Relaxed surfaces of NiGeGa10Ti4 (I4/mmm)

Miller indices refer to the conventional cell with roughly a = 7.8 Å, c = 7.7 Å. A slab's termination, or an adsorbate's site, needn't be the most stable one. Unless it was free, the lattice is the bulk crystal's, which may come from another functional.

A (111) slab (50 Ga, 5 Ge, 5 Ni and 20 Ti atoms), relaxed in r2SCAN:
80
Lattice="11.0305 0 0 5.4443 9.5934 0 0 0 23.9955" pbc="T T F"
Ga 2.732 0.027 7.244
Ga 5.666 0.07 7.245
Ga 8.593 0.143 7.187
Ga 1.372 2.363 7.244
Ga 2.857 4.893 7.245
Ge 8.406 4.895 7.197
Ga 4.366 7.403 7.187
Ga 11.183 4.896 7.255
Ga 9.777 7.31 7.255
Ga 6.912 2.443 7.37
Ga 5.537 4.806 7.37
Ti 4.219 2.456 7.579
Ni 0.201 0.117 7.664
Ti 9.677 2.629 7.655
Ti 7.062 7.118 7.655
Ti 12.517 7.288 7.704
Ga 4.331 0.88 9.641
Ga 9.826 0.878 9.619
Ga 2.903 3.333 9.641
Ga 5.613 8.112 9.619
Ni 5.527 3.219 9.682
Ga 8.133 3.234 9.719
Ga 11.152 3.28 9.721
Ga 6.827 5.478 9.719
Ti 9.617 5.6 9.706
Ga 8.357 8.081 9.721
Ge 13.902 8.095 9.679
Ti 7.056 0.737 9.832
Ga 12.371 5.648 9.834
Ti 4.123 5.773 9.832
Ga 11.018 7.972 9.834
Ti 1.539 0.896 9.889
Ga 5.664 1.741 11.883
Ga 4.31 4.066 11.883
Ga 9.831 4.174 11.949
Ga 8.482 6.49 11.949
Ti 15.157 8.826 11.889
Ge 2.864 1.668 11.998
Ga 8.379 1.668 11.998
Ti 12.558 3.963 11.998
Ga 13.721 6.439 12.047
Ga 5.586 6.464 11.998
Ni 11.102 6.464 11.998
Ga 12.372 8.755 12.047
Ti 9.645 8.966 11.998
Ga 11.095 1.594 12.113
Ti 7.046 4.103 12.107
Ga 6.863 8.863 12.113
Ti 4.19 2.44 14.107
Ti 9.703 2.599 14.164
Ga 11.185 4.957 14.161
Ti 7.049 7.156 14.164
Ga 9.832 7.281 14.161
Ni 0.201 0.117 14.314
Ga 5.606 0.056 14.275
Ga 8.625 0.102 14.276
Ga 2.816 4.848 14.275
Ge 8.301 4.834 14.317
Ti 12.586 7.329 14.29
Ga 4.346 7.451 14.276
Ga 2.825 0.003 14.354
Ga 1.397 2.456 14.354
Ga 6.933 2.457 14.376
Ga 5.559 4.817 14.376
Ti 7.082 0.707 16.34
Ni 5.528 3.219 16.331
Ti 9.686 5.64 16.292
Ti 4.11 5.81 16.34
Ti 1.51 0.879 16.417
Ga 9.846 0.892 16.626
Ga 5.636 8.123 16.626
Ga 12.426 5.619 16.74
Ga 11.02 8.033 16.74
Ga 4.356 0.973 16.751
Ga 8.166 3.193 16.808
Ga 2.996 3.308 16.751
Ga 11.093 3.265 16.751
Ga 6.807 5.526 16.808
Ga 8.315 8.036 16.751
Ge 13.797 8.034 16.798

A (001) slab (30 Ga, 3 Ge, 3 Ni and 12 Ti atoms), relaxed in r2SCAN:
48
Lattice="7.8498 0 0 0 7.8498 0 0 0 25.9991" pbc="T T F"
Ga 1.735 0 7.466
Ga 6.115 0 7.466
Ga 0 1.735 7.466
Ga 0 6.115 7.466
Ga 3.925 0 8.753
Ga 0 3.925 8.753
Ge 3.925 3.925 8.852
Ti 2.081 2.081 9.205
Ti 5.769 2.081 9.205
Ti 2.081 5.769 9.205
Ti 5.769 5.769 9.205
Ni 0 0 9.386
Ga 1.966 0 10.925
Ga 5.884 0 10.925
Ga 0 1.966 10.925
Ga 0 5.884 10.925
Ga 3.925 2.038 11.176
Ga 2.038 3.925 11.176
Ga 5.812 3.925 11.176
Ga 3.925 5.812 11.176
Ge 0 0 13
Ga 3.925 0 13
Ti 1.875 1.875 13
Ti 5.975 1.875 13
Ga 0 3.925 13
Ni 3.925 3.925 13
Ti 1.875 5.975 13
Ti 5.975 5.975 13
Ga 3.925 2.038 14.823
Ga 2.038 3.925 14.823
Ga 5.812 3.925 14.823
Ga 3.925 5.812 14.823
Ga 1.966 0 15.074
Ga 5.884 0 15.074
Ga 0 1.966 15.074
Ga 0 5.884 15.074
Ni 0 0 16.613
Ti 2.081 2.081 16.794
Ti 5.769 2.081 16.794
Ti 2.081 5.769 16.794
Ti 5.769 5.769 16.794
Ge 3.925 3.925 17.147
Ga 3.925 0 17.246
Ga 0 3.925 17.246
Ga 1.735 0 18.534
Ga 6.115 0 18.534
Ga 0 1.735 18.534
Ga 0 6.115 18.534

A (112) slab (40 Ga, 4 Ge, 4 Ni and 16 Ti atoms), relaxed in r2SCAN with the first 25 atoms held:
64
Lattice="6.7693 0 0 0 11.1013 0 0 0 27.1422" pbc="T T F"
Ti 4.247 5.551 11.251
Ga 6.573 4.213 11.792
Ga 6.573 6.888 11.792
Ga 6.759 1.338 12.059
Ga 6.759 9.764 12.059
Ni 2.102 0 12.748
Ti 2.102 2.935 12.748
Ge 2.102 5.551 12.748
Ti 2.102 8.166 12.748
Ga 4.215 1.338 13.438
Ga 4.215 9.764 13.438
Ga 4.401 4.213 13.704
Ga 4.401 6.888 13.704
Ti 6.727 5.551 14.245
Ga 6.596 2.775 14.337
Ga 6.596 8.326 14.337
Ti 6.465 0 14.428
Ga 2.021 1.338 14.969
Ga 2.021 9.764 14.969
Ga 2.207 4.213 15.236
Ga 2.207 6.888 15.236
Ge 4.32 0 15.925
Ti 4.32 2.616 15.925
Ni 4.32 5.551 15.925
Ti 4.32 8.486 15.925
Ga 0.117 4.275 7.482
Ga 0.117 6.826 7.482
Ga 2.168 2.717 7.807
Ga 2.168 8.384 7.807
Ti 2.324 5.551 8.113
Ti 2.115 0 8.307
Ga 4.545 4.168 8.529
Ga 4.545 6.933 8.529
Ga 4.368 1.4 8.586
Ga 4.368 9.701 8.586
Ge 6.516 0 9.286
Ti 6.626 2.601 9.611
Ti 6.626 8.501 9.611
Ni 6.689 5.551 9.699
Ga 2.048 4.142 10.264
Ga 2.048 6.959 10.264
Ga 2.182 1.347 10.531
Ga 2.182 9.754 10.531
Ga 4.374 2.792 11.101
Ga 4.374 8.31 11.101
Ti 4.52 0 11.161
Ga 6.393 4.25 16.626
Ga 6.393 6.851 16.626
Ga 6.587 1.355 16.862
Ga 6.587 9.746 16.862
Ti 2.176 0 17.319
Ti 1.915 5.551 17.521
Ga 2.141 2.808 17.7
Ga 2.141 8.293 17.7
Ga 4.217 4.253 18.355
Ga 4.217 6.848 18.355
Ga 4.319 1.389 18.764
Ga 4.319 9.712 18.764
Ni 6.388 0 18.929
Ti 6.527 2.975 18.901
Ti 6.527 8.126 18.901
Ge 6.502 5.551 19.24
Ga 1.528 1.287 19.785
Ga 1.528 9.815 19.785

A (211) slab (40 Ga, 4 Ge, 4 Ni and 16 Ti atoms), relaxed in r2SCAN with the first 24 atoms held:
64
Lattice="6.7693 0 0 -0.1157 11.0299 0 0 0 26.8676" pbc="T T F"
Ga 4.656 5.664 11.389
Ge 4.551 2.841 11.485
Ga 4.494 8.356 11.485
Ga 4.446 0.018 11.581
Ti 6.696 1.547 12.238
Ga 0.081 4.34 12.16
Ga 0.105 9.856 12.275
Ti 0 7.063 12.422
Ga 2.299 8.533 13.046
Ni 2.334 0.095 13.084
Ga 2.253 2.688 13.122
Ga 2.276 5.61 13.084
Ti 4.551 4.157 13.745
Ga 4.446 1.365 13.893
Ti 4.624 9.674 13.929
Ga 4.47 6.88 14.008
Ga 0.221 0.173 14.587
Ga 0.058 2.865 14.683
Ge 0 8.38 14.683
Ga 6.664 5.557 14.779
Ti 2.145 7.086 15.436
Ga 2.299 9.879 15.358
Ga 2.439 4.365 15.473
Ti 2.334 1.572 15.62
Ga 0.09 1.472 7.382
Ga -0.06 6.87 7.511
Ti 0.056 4.213 7.714
Ti 0.092 9.678 7.811
Ge 2.306 8.364 8.004
Ga 2.393 0.186 8.086
Ga 2.371 2.846 8.131
Ga 2.227 5.592 8.177
Ga 4.502 4.34 8.857
Ga 4.416 9.806 8.859
Ti 4.386 7.078 9.101
Ti 4.547 1.52 9.243
Ni 0.037 5.522 9.839
Ga 0.053 0.123 9.898
Ga 0.128 2.904 9.878
Ga -0.02 8.136 9.907
Ga 2.134 6.869 10.616
Ti 2.192 9.653 10.595
Ga 2.26 1.364 10.776
Ti 2.395 4.167 10.783
Ga 4.574 0.059 16.311
Ga 4.567 3.083 16.281
Ni 4.56 5.663 16.332
Ga 4.429 8.297 16.336
Ti 0.039 9.704 16.939
Ti 0.195 4.174 17.018
Ga 0.051 1.461 17.104
Ga -0.047 6.873 17.156
Ga 2.314 5.642 17.976
Ga 2.216 8.358 18.112
Ge 2.222 2.87 18.181
Ga 2.188 0.101 18.255
Ti 4.478 1.551 18.453
Ti 4.501 6.995 18.583
Ga 4.511 4.307 18.723
Ga 4.326 9.835 18.993
Ni 6.44 11.02 19.006
Ga 6.54 8.481 19.431
Ga 6.609 2.701 19.667
Ga 6.66 5.477 19.681
